Relaxed structures from a DFT study of these cases:
- the etch step (*Si)2(*SiF)GeF + F2(g) → (*Si)2GeF2 + *SiF2 (F2 breaking the Ge-Si dimer bond; Ge in place of the reacting Si atom) on Si(100)-(2×1), with one F on each dimer atom
- the etch step F2(g) → F (on a further Si and a further Si) + F (on its neighbour Si), with the surface's Si-Si parted (the first reaction of F2 near the Ge-Si dimer bond of (*Si)2(*SiF)GeF; Ge in place of the reacting Si atom) on Si(100)-(2×1), with one F on each dimer atom

They can include metastable forms and reference structures, such as a clean host or a free molecule. Learned potentials proposed many of the starting structures, and made any amorphous part.

A slab (F8GeH16Si55), relaxed in r2SCAN+rVV10 with the first 32 atoms held:
80
Lattice="10.8715 0 0 0 10.8715 0 0 0 22.5" pbc="T T F"
H 0.806 0.806 6.004
H 6.24 0.804 6
H 1.912 1.912 6.004
H 7.35 1.914 6
H 3.523 3.523 6.004
H 8.957 3.522 6
H 4.63 4.63 6.004
H 10.068 4.632 6
H 0.804 6.24 6
H 6.241 6.241 6.004
H 1.914 7.35 6
H 7.348 7.348 6.004
H 3.522 8.957 6
H 8.959 8.959 6.004
H 4.632 10.068 6
H 10.066 10.066 6.004
Si 0 0 6.927
Si 5.436 0 6.927
Si 2.718 2.718 6.927
Si 8.154 2.718 6.927
Si 0 5.436 6.927
Si 5.436 5.436 6.927
Si 2.718 8.154 6.927
Si 8.154 8.154 6.927
Si 4.077 1.359 8.286
Si 9.513 1.359 8.286
Si 1.359 4.077 8.286
Si 6.795 4.077 8.286
Si 4.077 6.795 8.286
Si 9.513 6.795 8.286
Si 1.359 9.513 8.286
Si 6.795 9.513 8.286
Si 8.133 0.021 9.644
Si 5.453 2.701 9.646
Si 10.854 2.737 9.643
Si 8.174 5.416 9.64
Si 2.698 5.455 9.644
Si 0.02 8.133 9.644
Si 5.417 8.172 9.643
Si 2.738 10.852 9.64
Si 1.36 1.356 10.929
Si 4.074 4.08 10.938
Si 6.798 6.793 10.93
Si 9.513 9.512 10.93
Si 6.793 1.361 11.069
Si 9.512 4.077 11.064
Si 1.36 6.794 11.071
Si 4.077 9.513 11.064
Si 0 0 12.257
Si 2.712 2.716 12.262
Si 5.438 5.442 12.262
Si 8.154 8.154 12.257
Si 8.155 2.72 12.458
Si 10.864 5.437 12.459
Si 2.716 8.161 12.459
Si 5.433 10.87 12.458
Si 9.564 1.3 13.724
Si 4.017 1.407 13.73
Si 1.379 3.999 13.722
Si 6.747 4.137 13.73
Si 4.154 6.774 13.722
Si 9.455 6.853 13.73
Si 6.854 9.461 13.724
Si 1.301 9.57 13.73
Si 2.21 0.501 14.939
Si 0.488 2.203 14.941
Si 4.975 3.178 14.943
Ge 3.235 4.919 14.925
Si 7.653 5.943 14.939
Si 5.95 7.666 14.941
Si 10.367 8.658 14.934
Si 8.655 10.371 14.929
F 2.603 0.108 16.44
F 0.092 2.593 16.441
F 5.377 2.777 16.437
F 8.046 5.55 16.44
F 5.561 8.061 16.441
F 10.751 8.274 16.439
F 8.262 10.764 16.43
F 2.793 5.36 16.555

A slab (F8GeH16Si55), relaxed in r2SCAN+rVV10 with the first 32 atoms held:
80
Lattice="10.8715 0 0 0 10.8715 0 0 0 25" pbc="T T F"
H 0.806 0.806 6.004
H 6.24 0.804 6
H 1.912 1.912 6.004
H 7.35 1.914 6
H 3.523 3.523 6.004
H 8.957 3.522 6
H 4.63 4.63 6.004
H 10.068 4.632 6
H 0.804 6.24 6
H 6.241 6.241 6.004
H 1.914 7.35 6
H 7.348 7.348 6.004
H 3.522 8.957 6
H 8.959 8.959 6.004
H 4.632 10.068 6
H 10.066 10.066 6.004
Si 0 0 6.927
Si 5.436 0 6.927
Si 2.718 2.718 6.927
Si 8.154 2.718 6.927
Si 0 5.436 6.927
Si 5.436 5.436 6.927
Si 2.718 8.154 6.927
Si 8.154 8.154 6.927
Si 4.077 1.359 8.286
Si 9.513 1.359 8.286
Si 1.359 4.077 8.286
Si 6.795 4.077 8.286
Si 4.077 6.795 8.286
Si 9.513 6.795 8.286
Si 1.359 9.513 8.286
Si 6.795 9.513 8.286
Si 8.133 0.021 9.644
Si 5.453 2.701 9.646
Si 10.854 2.737 9.643
Si 8.174 5.416 9.64
Si 2.698 5.455 9.644
Si 0.02 8.133 9.644
Si 5.417 8.172 9.643
Si 2.738 10.852 9.64
Si 1.36 1.356 10.93
Si 4.074 4.079 10.938
Si 6.798 6.793 10.93
Si 9.513 9.512 10.93
Si 6.793 1.361 11.069
Si 9.512 4.077 11.064
Si 1.36 6.794 11.071
Si 4.077 9.513 11.064
Si 0 -0.001 12.257
Si 2.712 2.716 12.262
Si 5.438 5.441 12.262
Si 8.154 8.154 12.257
Si 8.155 2.72 12.458
Si 10.864 5.437 12.459
Si 2.716 8.161 12.458
Si 5.433 10.87 12.458
Si 9.564 1.3 13.724
Si 4.017 1.407 13.73
Si 1.379 3.999 13.722
Si 6.747 4.137 13.73
Si 4.154 6.774 13.722
Si 9.455 6.853 13.73
Si 6.853 9.461 13.724
Si 1.301 9.569 13.73
Si 2.211 0.5 14.939
Si 0.488 2.203 14.941
Si 4.975 3.178 14.943
Ge 3.235 4.919 14.925
Si 7.653 5.943 14.939
Si 5.95 7.666 14.941
Si 10.367 8.658 14.934
Si 8.655 10.37 14.928
F 2.604 0.109 16.44
F 0.093 2.591 16.442
F 5.376 2.777 16.437
F 8.044 5.55 16.44
F 5.561 8.061 16.441
F 10.751 8.274 16.439
F 8.262 10.763 16.43
F 2.794 5.36 16.555

A slab (F10GeH16Si55), relaxed in r2SCAN+rVV10 with the first 32 atoms held:
82
Lattice="10.8715 0 0 0 10.8715 0 0 0 25" pbc="T T F"
H 0.806 0.806 6.004
H 6.24 0.804 6
H 1.912 1.912 6.004
H 7.35 1.914 6
H 3.523 3.523 6.004
H 8.957 3.522 6
H 4.63 4.63 6.004
H 10.068 4.632 6
H 0.804 6.24 6
H 6.241 6.241 6.004
H 1.914 7.35 6
H 7.348 7.348 6.004
H 3.522 8.957 6
H 8.959 8.959 6.004
H 4.632 10.068 6
H 10.066 10.066 6.004
Si 0 0 6.927
Si 5.436 0 6.927
Si 2.718 2.718 6.927
Si 8.154 2.718 6.927
Si 0 5.436 6.927
Si 5.436 5.436 6.927
Si 2.718 8.154 6.927
Si 8.154 8.154 6.927
Si 4.077 1.359 8.286
Si 9.513 1.359 8.286
Si 1.359 4.077 8.286
Si 6.795 4.077 8.286
Si 4.077 6.795 8.286
Si 9.513 6.795 8.286
Si 1.359 9.513 8.286
Si 6.795 9.513 8.286
Si 8.134 0.018 9.644
Si 5.451 2.702 9.644
Si 10.856 2.738 9.643
Si 8.179 5.414 9.64
Si 2.693 5.456 9.644
Si 0.018 8.133 9.644
Si 5.419 8.171 9.641
Si 2.737 10.855 9.641
Si 1.361 1.36 10.934
Si 4.067 4.078 10.934
Si 6.806 6.795 10.925
Si 9.512 9.509 10.935
Si 6.795 1.363 11.064
Si 9.523 4.081 11.068
Si 1.349 6.789 11.075
Si 4.075 9.511 11.059
Si 5.438 5.441 12.241
Si -0.001 0 12.258
Si 2.707 2.723 12.273
Si 8.16 8.146 12.27
Si 8.165 2.72 12.449
Si 2.706 8.161 12.448
Si 5.434 10.87 12.446
Si 10.863 5.438 12.487
Si 9.569 1.305 13.725
Si 4.018 1.398 13.721
Si 6.749 4.135 13.702
Si 4.152 6.776 13.692
Si 6.853 9.47 13.715
Si 1.295 9.565 13.729
Si 1.387 4.005 13.759
Si 9.445 6.845 13.77
Si 2.216 0.49 14.937
Si 5 3.16 14.919
Ge 3.287 4.911 14.911
Si 7.598 5.951 14.933
Si 5.924 7.685 14.919
Si 10.361 8.667 14.947
Si 8.65 10.379 14.928
Si 0.495 2.192 14.955
F 2.617 0.095 16.435
F 5.405 2.77 16.415
F 5.526 8.078 16.417
F 8.25 10.775 16.426
F 0.098 2.542 16.464
F 7.853 5.549 16.464
F 10.755 8.325 16.459
F 3.029 5.364 16.587
F 0.75 5.439 16.743
F 10.207 5.4 16.707

A slab (F10GeH16Si55), relaxed in r2SCAN+rVV10 with the first 32 atoms held:
82
Lattice="10.8715 0 0 0 10.8715 0 0 0 25" pbc="T T F"
H 0.806 0.806 6.004
H 6.24 0.804 6
H 1.912 1.912 6.004
H 7.35 1.914 6
H 3.523 3.523 6.004
H 8.957 3.522 6
H 4.63 4.63 6.004
H 10.068 4.632 6
H 0.804 6.24 6
H 6.241 6.241 6.004
H 1.914 7.35 6
H 7.348 7.348 6.004
H 3.522 8.957 6
H 8.959 8.959 6.004
H 4.632 10.068 6
H 10.066 10.066 6.004
Si 0 0 6.927
Si 5.436 0 6.927
Si 2.718 2.718 6.927
Si 8.154 2.718 6.927
Si 0 5.436 6.927
Si 5.436 5.436 6.927
Si 2.718 8.154 6.927
Si 8.154 8.154 6.927
Si 4.077 1.359 8.286
Si 9.513 1.359 8.286
Si 1.359 4.077 8.286
Si 6.795 4.077 8.286
Si 4.077 6.795 8.286
Si 9.513 6.795 8.286
Si 1.359 9.513 8.286
Si 6.795 9.513 8.286
Si 8.137 0.017 9.646
Si 5.457 2.697 9.646
Si 10.865 2.733 9.638
Si 8.161 5.423 9.639
Si 2.695 5.459 9.644
Si 5.42 8.16 9.638
Si 2.731 10.864 9.639
Si 0.021 8.133 9.651
Si 4.073 4.08 10.93
Si 9.514 9.512 10.942
Si 1.369 1.372 10.954
Si 9.517 4.081 11.03
Si 6.781 6.785 10.954
Si 4.073 9.508 11.03
Si 6.797 1.357 11.071
Si 1.363 6.791 11.083
Si 0.005 0.007 12.268
Si 2.741 2.738 12.289
Si 5.415 5.412 12.289
Si 8.146 8.149 12.268
Si 8.185 2.729 12.429
Si 10.842 5.429 12.447
Si 2.725 8.183 12.448
Si 5.425 10.841 12.429
Si 9.556 1.3 13.729
Si 4.009 1.361 13.707
Si 1.334 3.962 13.717
Si 6.793 4.144 13.706
Si 4.191 6.819 13.718
Si 9.461 6.861 13.737
Si 6.853 9.469 13.729
Si 1.293 9.564 13.737
Si 10.357 8.668 14.942
Si 8.657 10.368 14.928
Si 2.209 0.479 14.953
Si 0.474 2.173 14.97
Si 5.501 2.653 14.965
Ge 2.591 5.561 14.977
Si 7.675 5.944 14.952
Si 5.98 7.679 14.97
F 1.354 6.799 15.227
F 6.519 1.634 15.655
F 4.744 3.413 16.134
F 2.633 0.094 16.446
F 8.06 5.52 16.445
F 0.086 2.587 16.463
F 5.567 8.066 16.463
F 10.608 8.417 16.497
F 8.341 10.685 16.461
F 2.93 5.221 16.627
